Relaxed point defects in TcTa11Ge24 (C222)

Each is one defect in a periodic cell, named by the atoms that it adds and removes. Nearby atoms may have rearranged, and its site needn't be the most stable one. Unless it was free, the lattice is the bulk crystal's, which may come from another functional.

Ta in place of one Tc atom (Ge48Ta23Tc), relaxed in PBEsol:
72
Lattice="4.941 8.5581 0 4.941 -8.5581 0 0 0 -13.4627" pbc="T T T"
Ge 4.934 -1.4 -13.45
Ta 7.415 0.002 -13.461
Ta 4.945 4.281 -13.453
Ge 4.955 -7.154 -13.45
Ta 6.16 -6.401 -11.205
Ge 3.695 -4.98 -11.221
Ge 6.194 -3.574 -11.22
Ta 3.729 -2.153 -11.206
Ge 1.237 -0.672 -11.244
Ge 6.164 -0.698 -11.213
Ge 3.712 0.676 -11.244
Ge 8.666 0.702 -11.213
Ta 6.155 2.137 -11.227
Ge 3.69 3.567 -11.222
Ge 6.199 4.995 -11.221
Ta 3.734 6.425 -11.227
Ta 3.71 -6.417 -8.975
Ge 6.199 -4.977 -8.968
Ge 3.69 -3.577 -8.968
Ta 1.242 -2.131 -8.981
Ta 6.179 -2.137 -8.974
Ge 3.729 -0.7 -8.972
Ge 8.675 -0.702 -8.974
Ge 1.218 0.704 -8.972
Ge 6.155 0.706 -8.974
Ta 3.705 2.135 -8.981
Ge 6.198 3.575 -8.979
Ge 3.69 4.987 -8.979
Ge 4.946 -7.148 -6.731
Ta 4.944 -4.277 -6.727
Ge 2.474 -2.87 -6.73
Ge 7.415 -2.87 -6.73
Ge 4.942 -1.406 -6.73
Ta 2.474 0.002 -6.73
Ta 7.415 0.002 -6.73
Ge 4.943 1.41 -6.73
Ge 2.474 2.874 -6.73
Ge 7.415 2.874 -6.73
Ta 4.944 4.281 -6.733
Ge 4.946 7.152 -6.73
Ge 3.69 -4.983 -4.482
Ge 6.199 -3.571 -4.482
Ta 3.705 -2.132 -4.479
Ge 1.219 -0.7 -4.488
Ge 6.155 -0.702 -4.486
Ge 3.729 0.704 -4.488
Ge 8.675 0.706 -4.486
Ta 1.243 2.135 -4.48
Ta 6.179 2.141 -4.485
Ge 3.69 3.581 -4.492
Ge 6.199 4.982 -4.492
Ta 3.71 6.421 -4.486
Ta 3.729 2.157 -2.255
Ta 6.16 6.405 -2.254
Ta 3.734 -6.421 -2.233
Ge 6.199 -4.991 -2.239
Ge 3.69 -3.564 -2.239
Ta 6.155 -2.133 -2.233
Ge 3.712 -0.672 -2.216
Ge 8.666 -0.698 -2.247
Ge 1.236 0.676 -2.216
Ge 6.164 0.701 -2.247
Ge 6.194 3.578 -2.24
Ge 3.695 4.984 -2.24
Ta 4.945 -4.277 -0.007
Ge 7.415 -2.874 0.001
Ge 2.474 -2.849 0.001
Tc 2.474 0.003 0.001
Ge 4.935 1.404 -0.01
Ge 2.474 2.851 0.001
Ge 7.415 2.878 0.001
Ge 4.956 7.158 -0.01

One Tc vacancy (Ge48Ta22Tc), relaxed in PBEsol:
71
Lattice="4.941 8.5581 0 4.941 -8.5581 0 0 0 -13.4627" pbc="T T T"
Ge 7.423 -2.873 -13.461
Ge 4.928 -1.412 -13.452
Ge 7.416 2.863 -13.451
Ge 4.951 -7.151 -13.441
Tc 2.487 -0.032 -13.449
Ta 4.949 4.287 -13.435
Ge 1.202 -0.672 -11.272
Ta 6.163 -6.396 -11.209
Ge 3.688 -4.97 -11.223
Ge 6.194 -3.571 -11.224
Ta 3.73 -2.155 -11.206
Ge 6.162 -0.692 -11.22
Ge 3.707 0.679 -11.249
Ge 8.672 0.69 -11.216
Ta 6.151 2.138 -11.22
Ge 3.693 3.57 -11.219
Ge 6.221 5.003 -11.232
Ta 3.727 6.43 -11.225
Ta 3.709 -6.415 -8.975
Ge 6.204 -4.976 -8.97
Ge 3.687 -3.568 -8.962
Ta 1.247 -2.125 -8.988
Ta 6.179 -2.136 -8.978
Ge 3.726 -0.696 -8.975
Ge 8.68 -0.708 -8.966
Ge 1.223 0.702 -8.979
Ge 6.154 0.705 -8.976
Ta 3.706 2.135 -8.983
Ge 6.2 3.585 -8.984
Ge 3.692 4.987 -8.979
Ge 4.953 -7.163 -6.729
Ta 4.944 -4.284 -6.732
Ge 2.455 -2.886 -6.716
Ge 7.412 -2.872 -6.738
Ge 4.938 -1.409 -6.735
Ta 2.468 -0.002 -6.727
Ta 7.412 0.003 -6.735
Ge 4.944 1.409 -6.73
Ge 2.474 2.869 -6.728
Ge 7.407 2.887 -6.727
Ta 4.946 4.285 -6.735
Ge 4.962 7.167 -6.717
Ge 3.692 -4.987 -4.486
Ge 6.192 -3.584 -4.474
Ta 3.713 -2.134 -4.499
Ta 8.631 -2.14 -4.514
Ge 6.161 -0.695 -4.477
Ge 3.721 0.699 -4.494
Ge 8.668 0.713 -4.489
Ta 1.247 2.118 -4.477
Ta 6.162 2.166 -4.479
Ge 3.695 3.585 -4.489
Ge 1.257 -0.811 -4.387
Ge 6.152 5.094 -4.404
Ge 8.732 -0.722 -2.252
Ta 3.718 2.138 -2.258
Ta 3.733 -6.416 -2.228
Ge 6.203 -4.991 -2.238
Ge 3.639 -3.542 -2.242
Ta 6.166 -2.135 -2.226
Ge 3.694 -0.688 -2.217
Ge 1.225 0.628 -2.196
Ge 6.165 0.7 -2.247
Ge 6.208 3.629 -2.233
Ge 3.72 5 -2.243
Ge 2.409 -2.755 -0.074
Ge 5.017 7.063 -0.096
Ta 4.937 -4.263 -0.011
Ta 7.426 -0.012 -0.003
Ge 4.947 1.404 -0.014
Ge 2.472 2.871 -0.006
